Relaxed structures from a DFT study of perovskite KTaO3; (001) film at +2% biaxial strain

They can include metastable forms, forms that only their symmetry keeps from distorting, and reference structures, such as a clean host or a free molecule. Many lattices were held, and may come from another functional. Learned potentials proposed many of the starting structures, and made any amorphous part.

A crystal, started in the perovskite structure (KTaO3), loosely relaxed in PBEsol while clamped as a (001) film:
{"group": "Pma2", "cell": {"a": 7.909, "b": 4.066, "c": 4.066}, "sites": [["K", "2b", 0, 0.5, 0.0079], ["O", "2a", 0, 0, 0.4878], ["O", "2c", 0.25, 0.0014, 0.989], ["O", "2c", 0.25, 0.5046, 0.4959], ["Ta", "2c", 0.25, 0.9819, 0.5172]]}

A crystal, started in the perovskite structure (KTaO3), relaxed in PBEsol while clamped as a (001) film:
{"group": "Amm2", "cell": {"a": 3.951, "b": 5.751, "c": 5.751}, "sites": [["K", "2a", 0, 0, 0.9905], ["O", "2a", 0, 0, 0.5097], ["O", "4e", 0.5, 0.2468, 0.2555], ["Ta", "2b", 0.5, 0, 0.4812]]}

A crystal, started in the perovskite structure (KTaO3), relaxed in r2SCAN+rVV10 while clamped as a (001) film:
{"group": "Amm2", "cell": {"a": 3.947, "b": 5.744, "c": 5.744}, "sites": [["K", "2a", 0, 0, 0.9914], ["O", "2a", 0, 0, 0.5091], ["O", "4e", 0.5, 0.2468, 0.2553], ["Ta", "2b", 0.5, 0, 0.4816]]}

A crystal, started in the perovskite structure (KTaO3), relaxed in LDA while clamped as a (001) film:
{"group": "Amm2", "cell": {"a": 3.923, "b": 5.708, "c": 5.708}, "sites": [["K", "2a", 0, 0, 0.9909], ["O", "2a", 0, 0, 0.5097], ["O", "4e", 0.5, 0.2478, 0.2541], ["Ta", "2b", 0.5, 0, 0.4837]]}
